Relaxed structures from a DFT study of the coincidence interface of Mo(110) with Ti-terminated TiN(111)

They can include metastable forms and reference structures, such as a clean host or a free molecule. Learned potentials proposed many of the starting structures, and made any amorphous part.

A periodic cell (Mo83N39Ti52), relaxed in r2SCAN with the first 40 atoms held:
174
Lattice="7.2762 2.5725 0 -1.819 12.8626 0 1.4082 1.3979 23.1221" pbc="T T T"
Mo 1.821 2.499 1.219
Mo 4.523 2.499 1.202
Mo 1.017 5.119 1.181
Mo 3.724 5.103 1.194
Mo 6.411 5.084 1.216
Mo 0.126 7.723 1.191
Mo 2.852 7.72 1.191
Mo 5.574 7.708 1.184
Mo -0.847 10.262 1.163
Mo 1.915 10.277 1.171
Mo 4.665 10.289 1.182
Mo 0.903 12.806 1.167
Mo 3.664 12.819 1.162
Mo 5.431 15.368 1.181
N 3.259 3.461 20.764
N 6.189 3.461 20.763
N 1.681 6.017 20.769
N 4.643 6.024 20.765
N 7.595 6.029 20.765
N 3.031 8.578 20.782
N 5.992 8.583 20.776
N 7.358 11.148 20.782
N 1.496 11.155 20.774
N 4.421 11.15 20.779
N 0.016 13.747 20.763
N 2.935 13.741 20.765
N 5.852 13.734 20.769
Ti 3.209 5.189 21.939
Ti 6.176 5.189 21.947
Ti 1.546 7.737 21.945
Ti 4.521 7.745 21.938
Ti 7.502 7.755 21.937
Ti 1.846 2.611 21.957
Ti 4.768 2.605 21.964
Ti 2.92 10.304 21.964
Ti 5.861 10.306 21.956
Ti 1.472 12.885 21.967
Ti 4.369 12.88 21.968
Ti 7.275 12.877 21.968
Ti 5.852 15.462 21.967
Mo 0.956 1.246 3.412
Mo 0.057 3.826 3.44
Mo 2.777 3.825 3.434
Mo 5.502 3.823 3.424
Mo 1.897 6.399 3.425
Mo 4.614 6.402 3.442
Mo 0.982 8.977 3.398
Mo 3.718 8.978 3.402
Mo 6.45 8.973 3.41
Mo 0.054 11.546 3.385
Mo 2.786 11.549 3.383
Mo 5.523 11.549 3.39
Mo 1.868 14.11 3.401
Mo 4.6 14.112 3.396
Mo 1.879 2.537 5.64
Mo 4.604 2.536 5.638
Mo 0.97 5.122 5.649
Mo 6.43 5.11 5.647
Mo 0.068 7.691 5.631
Mo 2.797 7.697 5.647
Mo 5.519 7.69 5.638
Mo -0.852 10.248 5.631
Mo 1.881 10.256 5.621
Mo 4.612 10.26 5.626
Mo 0.967 12.821 5.63
Mo 3.695 12.827 5.618
Mo 5.511 15.396 5.636
Mo 3.702 5.114 5.653
Mo 0.974 1.256 7.878
Mo 0.06 3.829 7.872
Mo 2.791 3.828 7.883
Mo 5.52 3.828 7.883
Mo 1.877 6.399 7.865
Mo 4.604 6.409 7.876
Mo 0.974 8.973 7.855
Mo 3.701 8.981 7.864
Mo 6.409 8.985 7.882
Mo 0.07 11.545 7.852
Mo 2.812 11.535 7.872
Mo 5.518 11.536 7.86
Mo 1.887 14.117 7.863
Mo 4.619 14.109 7.866
Mo 0.032 7.689 10.048
Mo 1.912 10.253 10.042
Mo 1.888 2.537 10.105
Mo 4.629 2.528 10.097
Mo 0.946 5.12 10.096
Mo 3.684 5.11 10.105
Mo 6.421 5.12 10.103
Mo 2.766 7.702 10.068
Mo 5.487 7.7 10.09
Mo 0.997 12.825 10.08
Mo 3.731 12.823 10.073
Mo 6.45 12.815 10.053
Mo 5.543 15.403 10.092
Mo 5.503 11.531 12.25
Mo 2.841 11.563 12.226
Mo 1.026 1.271 12.311
Mo 2.774 3.818 12.309
Mo 5.54 3.83 12.313
Mo 1.816 6.369 12.295
Mo 4.54 6.373 12.283
Mo 7.289 6.38 12.303
Mo 0.919 8.966 12.301
Mo 3.629 8.981 12.281
Mo 6.338 8.954 12.255
Mo 0.135 11.578 12.272
Mo 1.966 14.141 12.305
Mo 4.709 14.14 12.278
Ti 1.812 2.598 14.631
Ti 4.707 2.592 14.629
Ti 0.346 5.179 14.631
Ti 3.278 5.178 14.631
Ti 6.186 5.175 14.629
Ti 4.676 7.752 14.633
Ti 6.011 10.317 14.645
Ti 1.426 12.87 14.634
Ti 4.365 12.862 14.633
Ti 5.788 15.449 14.632
Ti 1.709 7.744 14.664
Ti 0.045 10.29 14.662
Ti 3.023 10.287 14.651
N 1.775 4.329 15.821
N 4.699 4.322 15.827
N 7.616 4.315 15.832
N 0.226 6.903 15.814
N 3.184 6.905 15.817
N 6.122 6.905 15.816
N 1.578 9.463 15.834
N 4.542 9.468 15.819
N 0.012 12.02 15.837
N 2.948 12.02 15.826
N 5.895 12.026 15.833
N 1.439 14.598 15.835
N 4.36 14.591 15.833
Ti 3.224 3.465 17.035
Ti 6.149 3.459 17.033
Ti 1.701 6.046 17.038
Ti 4.641 6.047 17.034
Ti 7.574 6.043 17.034
Ti 0.137 8.604 17.044
Ti 3.09 8.612 17.043
Ti 6.037 8.618 17.035
Ti 1.517 11.169 17.037
Ti 4.463 11.174 17.037
Ti -0.018 13.742 17.032
Ti 2.914 13.738 17.027
Ti 5.849 13.74 17.033
N 1.793 2.598 18.293
N 4.722 2.596 18.296
N 3.2 5.17 18.29
N 6.137 5.17 18.29
N 1.632 7.741 18.299
N 4.583 7.741 18.293
N 7.531 7.742 18.291
N 0.068 10.311 18.306
N 3.01 10.312 18.305
N 5.956 10.312 18.303
N 1.478 12.883 18.302
N 4.408 12.883 18.304
N 5.828 15.458 18.3
Ti 1.749 4.311 19.56
Ti 4.694 4.313 19.564
Ti 7.633 4.314 19.566
Ti 3.124 6.872 19.553
Ti 6.076 6.878 19.554
Ti 1.564 9.435 19.56
Ti 4.504 9.436 19.557
Ti 7.45 9.439 19.554
Ti 0.048 12.019 19.565
Ti 2.975 12.013 19.562
Ti 5.904 12.01 19.561
Ti 1.47 14.602 19.565
Ti 4.398 14.597 19.565

A periodic cell (Mo83N39Ti52), relaxed in r2SCAN with the first 40 atoms held:
174
Lattice="7.2762 2.5725 0 -1.819 12.8626 0 1.4082 1.3979 23.1221" pbc="T T T"
Mo 1.821 2.499 1.219
Mo 4.523 2.499 1.202
Mo 1.017 5.119 1.181
Mo 3.724 5.103 1.194
Mo 6.411 5.084 1.216
Mo 0.126 7.723 1.191
Mo 2.852 7.72 1.191
Mo 5.574 7.708 1.184
Mo -0.847 10.262 1.163
Mo 1.915 10.277 1.171
Mo 4.665 10.289 1.182
Mo 0.903 12.806 1.167
Mo 3.664 12.819 1.162
Mo 5.431 15.368 1.181
N 3.259 3.461 20.764
N 6.189 3.461 20.763
N 1.681 6.017 20.769
N 4.643 6.024 20.765
N 7.595 6.029 20.765
N 3.031 8.578 20.782
N 5.992 8.583 20.776
N 7.358 11.148 20.782
N 1.496 11.155 20.774
N 4.421 11.15 20.779
N 0.016 13.747 20.763
N 2.935 13.741 20.765
N 5.852 13.734 20.769
Ti 3.209 5.189 21.939
Ti 6.176 5.189 21.947
Ti 1.546 7.737 21.945
Ti 4.521 7.745 21.938
Ti 7.502 7.755 21.937
Ti 1.846 2.611 21.957
Ti 4.768 2.605 21.964
Ti 2.92 10.304 21.964
Ti 5.861 10.306 21.956
Ti 1.472 12.885 21.967
Ti 4.369 12.88 21.968
Ti 7.275 12.877 21.968
Ti 5.852 15.462 21.967
Mo 0.953 1.245 3.411
Mo 0.053 3.825 3.442
Mo 2.772 3.824 3.436
Mo 5.498 3.82 3.422
Mo 1.89 6.399 3.429
Mo 4.612 6.397 3.436
Mo 0.978 8.978 3.394
Mo 3.714 8.973 3.397
Mo 6.444 8.971 3.409
Mo 0.048 11.544 3.385
Mo 2.783 11.545 3.388
Mo 5.518 11.549 3.393
Mo 1.865 14.106 3.406
Mo 4.594 14.113 3.39
Mo 1.87 2.532 5.644
Mo 4.596 2.529 5.642
Mo 0.964 5.115 5.65
Mo 3.693 5.109 5.647
Mo 6.421 5.107 5.643
Mo 0.061 7.693 5.641
Mo 2.784 7.688 5.632
Mo 5.507 7.693 5.644
Mo -0.857 10.251 5.62
Mo 1.875 10.256 5.622
Mo 4.607 10.26 5.624
Mo 0.955 12.823 5.622
Mo 3.684 12.817 5.633
Mo 5.506 15.389 5.636
Mo 0.962 1.25 7.869
Mo 0.049 3.823 7.881
Mo 2.777 3.824 7.882
Mo 5.506 3.824 7.882
Mo 1.865 6.405 7.873
Mo 4.595 6.397 7.868
Mo 0.959 8.977 7.859
Mo 3.669 8.981 7.876
Mo 6.414 8.967 7.859
Mo 0.073 11.53 7.876
Mo 2.777 11.531 7.861
Mo 5.508 11.542 7.853
Mo 1.879 14.104 7.871
Mo 4.608 14.112 7.858
Mo 4.576 10.257 10.038
Mo 1.88 2.519 10.102
Mo 4.615 2.534 10.098
Mo 0.933 5.107 10.1
Mo 3.67 5.114 10.101
Mo 6.415 5.103 10.105
Mo 0.025 7.696 10.056
Mo 2.74 7.701 10.08
Mo 5.471 7.689 10.086
Mo 0.982 12.825 10.078
Mo 3.704 12.811 10.063
Mo 6.456 12.822 10.053
Mo 5.526 15.39 10.089
Mo 2.788 11.546 12.229
Mo 0.126 11.565 12.233
Mo 1.016 1.263 12.315
Mo 2.761 3.813 12.31
Mo 5.524 3.828 12.313
Mo 1.786 6.365 12.277
Mo 4.526 6.366 12.292
Mo 7.276 6.374 12.3
Mo 6.348 8.942 12.295
Mo 0.875 8.987 12.283
Mo 3.594 8.96 12.256
Mo 5.466 11.55 12.289
Mo 1.955 14.129 12.296
Mo 4.677 14.145 12.288
Ti 1.811 2.595 14.63
Ti 4.708 2.59 14.631
Ti 0.353 5.177 14.636
Ti 3.277 5.176 14.629
Ti 6.188 5.174 14.631
Ti 1.719 7.749 14.642
Ti 4.68 7.749 14.637
Ti 0.058 10.283 14.65
Ti 3.042 10.311 14.643
Ti 1.434 12.869 14.628
Ti 5.791 15.447 14.63
Ti 6.024 10.308 14.669
Ti 4.373 12.866 14.653
N 1.78 4.326 15.823
N 4.7 4.321 15.828
N 7.618 4.314 15.833
N 0.238 6.901 15.819
N 3.187 6.907 15.813
N 6.124 6.905 15.816
N 1.588 9.464 15.823
N 4.548 9.47 15.817
N 0.017 12.018 15.828
N 2.953 12.022 15.832
N 5.905 12.03 15.837
N 1.442 14.596 15.833
N 4.364 14.594 15.837
Ti 3.225 3.464 17.034
Ti 6.153 3.457 17.033
Ti 1.708 6.048 17.036
Ti 4.644 6.046 17.036
Ti 7.575 6.042 17.036
Ti 0.147 8.606 17.045
Ti 3.094 8.614 17.036
Ti 6.038 8.617 17.04
Ti 1.522 11.171 17.035
Ti 4.469 11.172 17.04
Ti -0.015 13.741 17.028
Ti 2.916 13.74 17.032
Ti 5.855 13.74 17.034
N 1.795 2.597 18.293
N 4.723 2.597 18.296
N 3.201 5.169 18.29
N 6.139 5.17 18.291
N 1.636 7.741 18.298
N 4.585 7.742 18.293
N 7.534 7.742 18.291
N 0.072 10.312 18.305
N 3.013 10.312 18.304
N 5.961 10.313 18.303
N 1.48 12.884 18.302
N 4.411 12.884 18.305
N 5.83 15.457 18.299
Ti 1.75 4.31 19.56
Ti 4.695 4.313 19.563
Ti 7.633 4.314 19.564
Ti 3.125 6.873 19.552
Ti 6.078 6.879 19.557
Ti 1.565 9.435 19.559
Ti 4.505 9.436 19.556
Ti 7.451 9.439 19.554
Ti 0.05 12.018 19.563
Ti 2.976 12.014 19.562
Ti 5.906 12.01 19.561
Ti 1.471 14.602 19.567
Ti 4.4 14.598 19.566

A periodic cell (Mo83N39Ti52), relaxed in r2SCAN with the first 40 atoms held:
174
Lattice="7.2762 2.5725 0 -1.819 12.8626 0 1.4082 1.3979 23.1221" pbc="T T T"
Mo 1.821 2.499 1.219
Mo 4.523 2.499 1.202
Mo 1.017 5.119 1.181
Mo 3.724 5.103 1.194
Mo 6.411 5.084 1.216
Mo 0.126 7.723 1.191
Mo 2.852 7.72 1.191
Mo 5.574 7.708 1.184
Mo -0.847 10.262 1.163
Mo 1.915 10.277 1.171
Mo 4.665 10.289 1.182
Mo 0.903 12.806 1.167
Mo 3.664 12.819 1.162
Mo 5.431 15.368 1.181
N 3.259 3.461 20.764
N 6.189 3.461 20.763
N 1.681 6.017 20.769
N 4.643 6.024 20.765
N 7.595 6.029 20.765
N 3.031 8.578 20.782
N 5.992 8.583 20.776
N 7.358 11.148 20.782
N 1.496 11.155 20.774
N 4.421 11.15 20.779
N 0.016 13.747 20.763
N 2.935 13.741 20.765
N 5.852 13.734 20.769
Ti 3.209 5.189 21.939
Ti 6.176 5.189 21.947
Ti 1.546 7.737 21.945
Ti 4.521 7.745 21.938
Ti 7.502 7.755 21.937
Ti 1.846 2.611 21.957
Ti 4.768 2.605 21.964
Ti 2.92 10.304 21.964
Ti 5.861 10.306 21.956
Ti 1.472 12.885 21.967
Ti 4.369 12.88 21.968
Ti 7.275 12.877 21.968
Ti 5.852 15.462 21.967
Mo 0.958 1.239 3.416
Mo 0.062 3.82 3.441
Mo 2.782 3.817 3.438
Mo 5.504 3.817 3.421
Mo 1.902 6.391 3.425
Mo 4.62 6.393 3.44
Mo 0.983 8.972 3.392
Mo 3.718 8.97 3.397
Mo 6.451 8.967 3.412
Mo 0.057 11.539 3.385
Mo 2.789 11.544 3.385
Mo 5.523 11.547 3.384
Mo 1.871 14.106 3.402
Mo 4.6 14.108 3.394
Mo 1.886 2.525 5.645
Mo 4.615 2.524 5.645
Mo 0.975 5.102 5.646
Mo 0.068 7.676 5.625
Mo 2.791 7.679 5.638
Mo 5.521 7.676 5.639
Mo -0.844 10.248 5.627
Mo 1.889 10.25 5.623
Mo 4.617 10.249 5.623
Mo 0.972 12.817 5.627
Mo 3.703 12.818 5.624
Mo 5.519 15.39 5.631
Mo 3.707 5.099 5.651
Mo 6.436 5.097 5.651
Mo 5.528 11.533 7.848
Mo 0.988 1.227 7.89
Mo 0.068 3.809 7.877
Mo 2.799 3.809 7.885
Mo 5.532 3.806 7.89
Mo 1.888 6.384 7.873
Mo 4.614 6.382 7.875
Mo 0.98 8.965 7.861
Mo 3.71 8.958 7.858
Mo 6.433 8.963 7.869
Mo 0.073 11.529 7.864
Mo 2.798 11.533 7.857
Mo 1.895 14.101 7.873
Mo 4.619 14.094 7.881
Mo 1.903 2.515 10.112
Mo 4.643 2.512 10.123
Mo 0.963 5.087 10.104
Mo 3.702 5.086 10.113
Mo 6.44 5.089 10.114
Mo 0.043 7.664 10.059
Mo 2.766 7.671 10.083
Mo 5.504 7.664 10.089
Mo 1.902 10.24 10.08
Mo 4.585 10.262 10.073
Mo 1.042 12.797 10.113
Mo 3.741 12.813 10.089
Mo 6.459 12.818 10.081
Mo 5.561 15.387 10.109
Mo 1.056 1.241 12.322
Mo 2.793 3.788 12.318
Mo 5.558 3.814 12.328
Mo 1.807 6.345 12.293
Mo 4.547 6.357 12.296
Mo 7.302 6.358 12.308
Mo 3.64 8.932 12.298
Mo 6.355 8.934 12.286
Mo 0.914 8.95 12.294
Mo 0.229 11.575 12.281
Mo 5.494 11.577 12.269
Mo 2.001 14.098 12.293
Mo 4.736 14.124 12.316
Ti 1.809 2.6 14.635
Ti 4.711 2.588 14.628
Ti 0.341 5.177 14.641
Ti 3.276 5.173 14.634
Ti 6.185 5.175 14.636
Ti 4.662 7.752 14.646
Ti 3 10.306 14.576
Ti 1.402 12.896 14.63
Ti 5.796 15.465 14.646
Ti 1.701 7.743 14.663
Ti 0.042 10.306 14.652
Ti 5.988 10.311 14.653
Ti 4.402 12.896 14.68
N 1.775 4.33 15.828
N 4.699 4.322 15.833
N 7.614 4.321 15.843
N 0.222 6.904 15.821
N 3.178 6.906 15.817
N 6.117 6.909 15.821
N 1.585 9.471 15.814
N 4.518 9.48 15.807
N 0.011 12.026 15.844
N 2.942 12.034 15.768
N 5.899 12.03 15.845
N 1.438 14.604 15.837
N 4.367 14.602 15.85
Ti 3.225 3.467 17.037
Ti 6.149 3.457 17.039
Ti 7.571 6.046 17.04
Ti 1.702 6.052 17.041
Ti 4.637 6.052 17.038
Ti 0.134 8.611 17.041
Ti 3.087 8.617 17.035
Ti 6.033 8.622 17.038
Ti 1.529 11.177 17.017
Ti 4.445 11.176 17.021
Ti 2.911 13.739 17.029
Ti 5.856 13.743 17.049
Ti -0.017 13.75 17.04
N 1.793 2.601 18.296
N 4.72 2.598 18.299
N 3.198 5.171 18.293
N 6.135 5.173 18.293
N 1.629 7.746 18.297
N 4.58 7.745 18.293
N 7.526 7.747 18.292
N 0.072 10.314 18.304
N 3.007 10.315 18.298
N 5.954 10.318 18.296
N 1.479 12.884 18.303
N 4.406 12.883 18.303
N 5.828 15.461 18.305
Ti 1.748 4.312 19.56
Ti 4.693 4.316 19.566
Ti 7.632 4.314 19.569
Ti 3.123 6.875 19.554
Ti 6.075 6.88 19.558
Ti 1.563 9.437 19.556
Ti 4.503 9.438 19.552
Ti 7.45 9.439 19.556
Ti 0.051 12.019 19.564
Ti 2.975 12.015 19.561
Ti 5.902 12.008 19.562
Ti 1.471 14.603 19.566
Ti 4.397 14.598 19.567

A periodic cell (Mo85N39Ti52), relaxed in r2SCAN with the first 40 atoms held:
176
Lattice="7.2762 2.5725 0 -1.819 12.8626 0 1.4082 1.3979 23.1221" pbc="T T T"
Mo 1.821 2.499 1.219
Mo 4.523 2.499 1.202
Mo 1.017 5.119 1.181
Mo 3.724 5.103 1.194
Mo 6.411 5.084 1.216
Mo 0.126 7.723 1.191
Mo 2.852 7.72 1.191
Mo 5.574 7.708 1.184
Mo -0.847 10.262 1.163
Mo 1.915 10.277 1.171
Mo 4.665 10.289 1.182
Mo 0.903 12.806 1.167
Mo 3.664 12.819 1.162
Mo 5.431 15.368 1.181
N 3.259 3.461 20.764
N 6.189 3.461 20.763
N 1.681 6.017 20.769
N 4.643 6.024 20.765
N 7.595 6.029 20.765
N 3.031 8.578 20.782
N 5.992 8.583 20.776
N 7.358 11.148 20.782
N 1.496 11.155 20.774
N 4.421 11.15 20.779
N 0.016 13.747 20.763
N 2.935 13.741 20.765
N 5.852 13.734 20.769
Ti 3.209 5.189 21.939
Ti 6.176 5.189 21.947
Ti 1.546 7.737 21.945
Ti 4.521 7.745 21.938
Ti 7.502 7.755 21.937
Ti 1.846 2.611 21.957
Ti 4.768 2.605 21.964
Ti 2.92 10.304 21.964
Ti 5.861 10.306 21.956
Ti 1.472 12.885 21.967
Ti 4.369 12.88 21.968
Ti 7.275 12.877 21.968
Ti 5.852 15.462 21.967
Mo 0.947 1.241 3.394
Mo 0.048 3.824 3.417
Mo 2.768 3.822 3.414
Mo 5.493 3.818 3.398
Mo 1.888 6.398 3.404
Mo 4.606 6.399 3.416
Mo 0.975 8.977 3.375
Mo 3.707 8.975 3.38
Mo 6.437 8.973 3.394
Mo 0.048 11.543 3.368
Mo 2.78 11.546 3.369
Mo 5.516 11.549 3.367
Mo 1.859 14.106 3.379
Mo 4.591 14.109 3.374
Mo 1.864 2.533 5.599
Mo 4.592 2.53 5.6
Mo 0.949 5.111 5.607
Mo 3.681 5.107 5.607
Mo 6.411 5.107 5.607
Mo 0.046 7.683 5.596
Mo 2.769 7.686 5.606
Mo 5.493 7.683 5.605
Mo -0.858 10.25 5.589
Mo 1.868 10.253 5.595
Mo 4.593 10.257 5.596
Mo 0.957 12.82 5.595
Mo 3.685 12.824 5.584
Mo 5.502 15.396 5.593
Mo 0.958 1.252 7.816
Mo 0.032 3.82 7.818
Mo 2.764 3.824 7.82
Mo 5.497 3.829 7.815
Mo 1.858 6.387 7.823
Mo 4.57 6.396 7.827
Mo 0.946 8.966 7.814
Mo 3.662 8.967 7.827
Mo 6.385 8.959 7.807
Mo 0.048 11.543 7.824
Mo 2.774 11.536 7.818
Mo 5.499 11.54 7.807
Mo 1.867 14.121 7.809
Mo 4.608 14.113 7.81
Mo 1.857 2.542 10.028
Mo 4.602 2.567 10.027
Mo 0.914 5.051 10.028
Mo 3.671 5.082 10.034
Mo 6.4 5.097 10.041
Mo -0.023 7.596 9.953
Mo 5.442 7.632 10.014
Mo 4.556 10.243 10.044
Mo 1.864 10.271 10.045
Mo 0.981 12.884 10.018
Mo 3.731 12.901 9.959
Mo 5.497 15.441 10.005
Mo 2.709 7.643 10.07
Mo 6.44 12.83 10.058
Mo 5.464 11.583 12.243
Mo -0.089 11.824 12.203
Mo 3.029 11.932 12.217
Mo 0.985 1.337 12.298
Mo 2.786 3.781 12.293
Mo 5.523 3.854 12.292
Mo 1.906 6.134 12.277
Mo 4.562 6.305 12.287
Mo 7.281 6.339 12.281
Mo 6.252 8.749 12.256
Mo 3.683 8.886 12.306
Mo 1.914 14.247 12.259
Mo 4.635 14.261 12.27
Mo 0.524 8.139 12.399
Mo 1.582 10.179 12.734
Ti 4.716 2.604 14.646
Ti 0.346 5.206 14.641
Ti 6.191 5.182 14.644
Ti 1.441 12.85 14.624
Ti 1.816 2.608 14.65
Ti 3.28 5.181 14.656
Ti 4.682 7.739 14.687
Ti 1.732 7.778 14.718
Ti 6.002 10.288 14.715
Ti 4.402 12.885 14.709
Ti 5.79 15.469 14.662
Ti 0.044 10.284 14.755
Ti 3.097 10.327 14.8
N 1.777 4.329 15.828
N 4.705 4.319 15.839
N 7.626 4.32 15.846
N 3.195 6.892 15.849
N 6.134 6.896 15.833
N 1.448 14.595 15.835
N 0.241 6.899 15.85
N 4.569 9.437 15.89
N 1.603 9.468 15.916
N 0.023 12.027 15.857
N 2.964 12.049 15.876
N 5.898 12.009 15.89
N 4.37 14.603 15.86
Ti 3.229 3.46 17.044
Ti 6.157 3.457 17.044
Ti 7.583 6.036 17.043
Ti -0.007 13.744 17.034
Ti 2.916 13.75 17.045
Ti 1.712 6.034 17.059
Ti 4.651 6.032 17.056
Ti 0.14 8.597 17.085
Ti 3.103 8.594 17.093
Ti 6.047 8.604 17.069
Ti 1.527 11.177 17.075
Ti 4.479 11.17 17.092
Ti 5.857 13.744 17.062
N 1.798 2.597 18.301
N 4.724 2.602 18.308
N 3.205 5.165 18.303
N 6.145 5.169 18.303
N 1.636 7.733 18.322
N 4.593 7.732 18.318
N 7.541 7.734 18.307
N 0.072 10.314 18.33
N 3.014 10.31 18.337
N 5.966 10.305 18.333
N 1.482 12.892 18.318
N 4.41 12.889 18.326
N 5.833 15.462 18.311
Ti 1.752 4.308 19.567
Ti 4.694 4.312 19.568
Ti 7.634 4.314 19.57
Ti 3.128 6.869 19.567
Ti 6.08 6.875 19.566
Ti 1.565 9.436 19.576
Ti 4.507 9.435 19.574
Ti 7.454 9.436 19.569
Ti 0.049 12.023 19.574
Ti 2.975 12.018 19.577
Ti 5.906 12.013 19.577
Ti 1.47 14.604 19.571
Ti 4.399 14.599 19.574

A periodic cell (Mo85N39Ti52), relaxed in r2SCAN with the first 40 atoms held:
176
Lattice="7.2762 2.5725 0 -1.819 12.8626 0 1.4082 1.3979 23.1221" pbc="T T T"
Mo 1.821 2.499 1.219
Mo 4.523 2.499 1.202
Mo 1.017 5.119 1.181
Mo 3.724 5.103 1.194
Mo 6.411 5.084 1.216
Mo 0.126 7.723 1.191
Mo 2.852 7.72 1.191
Mo 5.574 7.708 1.184
Mo -0.847 10.262 1.163
Mo 1.915 10.277 1.171
Mo 4.665 10.289 1.182
Mo 0.903 12.806 1.167
Mo 3.664 12.819 1.162
Mo 5.431 15.368 1.181
N 3.259 3.461 20.764
N 6.189 3.461 20.763
N 1.681 6.017 20.769
N 4.643 6.024 20.765
N 7.595 6.029 20.765
N 3.031 8.578 20.782
N 5.992 8.583 20.776
N 7.358 11.148 20.782
N 1.496 11.155 20.774
N 4.421 11.15 20.779
N 0.016 13.747 20.763
N 2.935 13.741 20.765
N 5.852 13.734 20.769
Ti 3.209 5.189 21.939
Ti 6.176 5.189 21.947
Ti 1.546 7.737 21.945
Ti 4.521 7.745 21.938
Ti 7.502 7.755 21.937
Ti 1.846 2.611 21.957
Ti 4.768 2.605 21.964
Ti 2.92 10.304 21.964
Ti 5.861 10.306 21.956
Ti 1.472 12.885 21.967
Ti 4.369 12.88 21.968
Ti 7.275 12.877 21.968
Ti 5.852 15.462 21.967
Mo 0.971 1.241 3.395
Mo 0.077 3.823 3.421
Mo 2.793 3.819 3.415
Mo 5.518 3.818 3.403
Mo 1.915 6.397 3.407
Mo 4.634 6.397 3.418
Mo 0.996 8.974 3.376
Mo 3.733 8.973 3.383
Mo 6.466 8.97 3.394
Mo 0.068 11.541 3.371
Mo 2.803 11.546 3.369
Mo 5.539 11.55 3.37
Mo 1.883 14.104 3.384
Mo 4.614 14.11 3.375
Mo 1.914 2.524 5.61
Mo 4.637 2.528 5.607
Mo 1.001 5.107 5.615
Mo 3.729 5.101 5.614
Mo 6.461 5.099 5.613
Mo 0.095 7.684 5.6
Mo 2.819 7.683 5.602
Mo 5.55 7.68 5.601
Mo -0.813 10.251 5.592
Mo 1.913 10.255 5.586
Mo 4.645 10.254 5.591
Mo 0.999 12.821 5.596
Mo 3.732 12.822 5.595
Mo 5.545 15.391 5.601
Mo 1.027 1.244 7.836
Mo 0.117 3.803 7.825
Mo 2.835 3.809 7.837
Mo 5.576 3.807 7.834
Mo 1.916 6.386 7.831
Mo 4.644 6.372 7.803
Mo 1.017 8.963 7.824
Mo 3.742 8.971 7.798
Mo 6.476 8.971 7.815
Mo 0.115 11.545 7.821
Mo 2.85 11.547 7.807
Mo 5.579 11.541 7.826
Mo 1.942 14.113 7.831
Mo 4.67 14.113 7.827
Mo 5.521 7.595 9.926
Mo 1.01 5.072 10.044
Mo 3.761 5.055 10.03
Mo 2.833 7.673 10.009
Mo 1.975 10.307 9.981
Mo 4.68 10.267 10.009
Mo 3.788 12.85 10.041
Mo 6.515 12.847 10.03
Mo 1.06 12.853 10.049
Mo 1.958 2.517 10.062
Mo 4.692 2.525 10.067
Mo 6.496 5.068 10.059
Mo 0.116 7.654 10.088
Mo 5.602 15.399 10.064
Mo 6.11 8.622 12.077
Mo 2.104 6.312 12.207
Mo 1.173 9.279 12.153
Mo 5.621 11.649 12.233
Mo 1.092 1.273 12.307
Mo 2.864 3.769 12.291
Mo 5.618 3.797 12.307
Mo 4.659 6.256 12.279
Mo 7.396 6.313 12.273
Mo 3.655 8.979 12.258
Mo 0.235 11.674 12.266
Mo 2.981 11.656 12.258
Mo 2.046 14.151 12.304
Mo 4.796 14.164 12.295
Mo 0.234 7.357 13.337
Ti 1.816 2.6 14.641
Ti 4.71 2.6 14.644
Ti 6.187 5.164 14.636
Ti -0.023 10.292 14.643
Ti 1.407 12.896 14.649
Ti 5.787 15.463 14.648
Ti 0.321 5.125 14.682
Ti 3.276 5.164 14.66
Ti 4.648 7.729 14.691
Ti 2.943 10.362 14.682
Ti 4.299 12.912 14.655
Ti 1.877 7.853 14.823
Ti 5.699 10.406 14.758
N 0.189 6.95 15.732
N 1.778 4.327 15.84
N 4.697 4.324 15.839
N 7.612 4.321 15.843
N 6.108 6.897 15.841
N -0.012 12.025 15.847
N 3.221 6.859 15.889
N 4.444 9.443 15.91
N 1.527 9.517 15.89
N 2.906 12.049 15.871
N 5.845 12.062 15.883
N 1.429 14.611 15.85
N 4.347 14.613 15.858
Ti 3.216 3.47 17.05
Ti 6.144 3.464 17.047
Ti 7.572 6.046 17.045
Ti 5.822 13.749 17.045
Ti -0.032 13.754 17.045
Ti 1.687 6.047 17.059
Ti 4.648 6.042 17.066
Ti 0.107 8.593 17.063
Ti 3.076 8.607 17.117
Ti 6.031 8.63 17.054
Ti 1.474 11.188 17.056
Ti 4.409 11.184 17.087
Ti 2.892 13.756 17.05
N 1.789 2.6 18.304
N 4.715 2.604 18.309
N 3.193 5.17 18.304
N 6.141 5.168 18.309
N 1.607 7.738 18.323
N 4.583 7.739 18.319
N 7.521 7.745 18.298
N 0.047 10.317 18.319
N 2.981 10.322 18.335
N 5.936 10.317 18.32
N 1.466 12.895 18.319
N 4.393 12.896 18.323
N 5.821 15.465 18.311
Ti 1.745 4.312 19.563
Ti 4.692 4.311 19.574
Ti 7.629 4.318 19.572
Ti 3.115 6.868 19.566
Ti 6.074 6.881 19.561
Ti 1.551 9.437 19.57
Ti 4.5 9.435 19.568
Ti 7.443 9.44 19.566
Ti 0.041 12.025 19.573
Ti 2.967 12.018 19.576
Ti 5.898 12.013 19.569
Ti 1.466 14.605 19.574
Ti 4.393 14.601 19.573
